Relaxed surfaces of GeY2Ca3S4 (Cm)

Miller indices refer to the conventional cell with roughly a = 12.8 Å, b = 5.7 Å, c = 9.0 Å, beta = 135.0°. A slab's termination, or an adsorbate's site, needn't be the most stable one. Unless it was free, the lattice is the bulk crystal's, which may come from another functional.

A (40-1) slab (12 Ca, 4 Ge, 16 S and 8 Y atoms), relaxed in r2SCAN with the first 20 atoms held:
40
Lattice="5.6958 0 0 -2.8479 14.3629 0 0 0 23.9654" pbc="T T F"
S 0 2.891 10.525
Y 2.848 2.936 10.539
Y 0 5.752 10.546
S 0 8.568 10.512
Ca 2.848 14.358 10.53
S 2.848 0.095 10.578
Ge 2.848 5.69 10.56
Ca 2.848 8.616 10.567
Ca 0 11.5 10.553
S 2.848 11.463 10.591
Y 2.848 0.013 13.408
S 2.848 2.828 13.374
Ca 0 2.877 13.429
Ca 2.848 5.761 13.415
Ca 0 8.619 13.393
S 2.848 8.719 13.44
S 0 11.514 13.387
Y 2.848 11.56 13.401
Ge 2.848 14.313 13.422
S 0 5.724 13.453
Ge 0 11.393 7.544
S 2.848 2.842 7.729
S 0 5.786 7.671
Ca 2.848 5.751 7.722
S 2.848 8.621 7.678
S 2.848 14.339 7.701
Ca 0 2.846 7.755
Y 0 8.66 7.81
Y 2.848 11.486 7.809
Ca 0 14.342 7.751
Y 0 5.793 16.144
Ca 0 0.016 16.249
Ca 2.848 2.869 16.186
S 2.848 5.712 16.227
Y 2.848 8.626 16.181
S 2.848 11.437 16.185
Ca 0 11.497 16.241
S 2.848 0.03 16.287
S 0 2.976 16.335
Ge 0 8.534 16.455

A (010) slab (12 Ca, 4 Ge, 16 S and 8 Y atoms), relaxed in r2SCAN:
40
Lattice="9.0487 0 0 0.0044 9.0863 0 0 0 23.8437" pbc="T T F"
Ge 0.028 0.074 7.535
S 3.624 1.92 7.619
S 7.247 3.682 7.617
S 1.863 5.324 7.597
Ca 6.325 0.926 7.675
Ca 8.17 6.366 7.653
S 5.377 7.201 7.7
Ca 2.716 8.174 7.663
Y 0.882 2.674 7.771
Y 4.526 4.534 7.87
Y 9.037 9.05 10.389
S 6.318 0.795 10.496
Ca 3.637 1.792 10.494
S 0.867 2.7 10.501
Ca 7.23 3.612 10.495
Ca 1.788 5.462 10.486
S 8.124 6.394 10.488
Y 5.399 7.211 10.489
S 2.758 8.18 10.495
Ge 4.537 4.575 10.583
Ge 0.011 0.031 13.26
S 7.281 3.637 13.349
S 1.796 5.339 13.348
Ca 8.164 6.335 13.35
S 5.394 7.244 13.343
Ca 2.708 8.155 13.348
Ca 6.31 0.918 13.358
S 3.598 1.851 13.355
Y 0.872 2.667 13.354
Y 4.511 4.506 13.455
Y 0.004 9.077 15.973
S 0.851 2.658 16.143
Y 5.409 7.217 16.073
S 6.385 0.781 16.247
Ca 3.643 1.823 16.191
Ca 7.238 3.631 16.181
Ca 1.803 5.469 16.169
S 8.151 6.463 16.225
S 2.725 8.225 16.227
Ge 4.555 4.617 16.309

A (20-3) slab (12 Ca, 4 Ge, 16 S and 8 Y atoms), relaxed in r2SCAN with the first 20 atoms held:
40
Lattice="5.6958 0 0 2.8479 14.3111 0 0 0 24.0682" pbc="T T F"
S 2.848 0.032 10.528
Ge 5.696 8.571 10.523
Y 2.848 2.868 10.642
S 5.696 2.881 10.596
S 2.848 5.678 10.551
Ca 5.696 5.716 10.588
Y 2.848 8.585 10.585
Ca 5.696 11.463 10.574
Ca 2.848 14.288 10.577
S 2.848 11.415 10.673
Ge 2.848 2.84 13.395
Ca 2.848 5.732 13.446
S 2.848 8.613 13.401
Ca 5.696 8.558 13.449
S 2.848 14.258 13.424
Y 5.696 2.854 13.458
S 5.696 5.684 13.546
Y 2.848 11.448 13.514
S 5.696 11.462 13.469
Ca 5.696 14.296 13.461
Ge 2.848 14.309 7.539
S 5.696 5.791 7.63
Ca 5.696 2.88 7.74
S 2.848 8.556 7.715
S 5.696 11.363 7.693
S 2.848 2.887 7.846
Ca 2.848 5.703 7.78
Y 5.696 8.593 7.847
Ca 2.848 11.441 7.756
Y 5.696 14.298 7.778
Y 5.696 5.724 16.161
Ca 2.848 8.558 16.245
Y 5.696 11.489 16.219
Ca 2.848 2.805 16.253
S 5.696 2.981 16.342
S 5.696 8.414 16.321
Ge 2.848 11.41 16.344
Ca 2.848 14.309 16.259
S 2.848 5.713 16.374
S 5.696 14.27 16.373

A (20-1) slab (6 Ca, 2 Ge, 8 S and 4 Y atoms), relaxed in r2SCAN with the first 8 atoms held:
20
Lattice="5.6958 0 0 -2.8479 6.4133 0 0 0 26.8825" pbc="T T F"
S 2.848 2.548 11.46
Ca 0 2.567 11.53
S 0 5.104 12.822
Ca 2.848 5.154 12.805
Ca 2.848 1.309 14.06
S 0 1.376 14.147
S 2.848 3.902 15.348
Y 0 3.937 15.38
S 2.848 1.51 7.682
Ca 0 1.481 7.758
S 0 3.9 8.949
Y 2.848 3.799 9.122
Y 0 6.412 10.095
Ge 2.848 6.36 10.122
Ge 0 6.392 16.671
Y 0 0.009 16.814
S 0 2.565 17.8
Ca 2.848 2.645 17.848
Ca 0 4.944 19.108
S 2.848 5.026 19.22
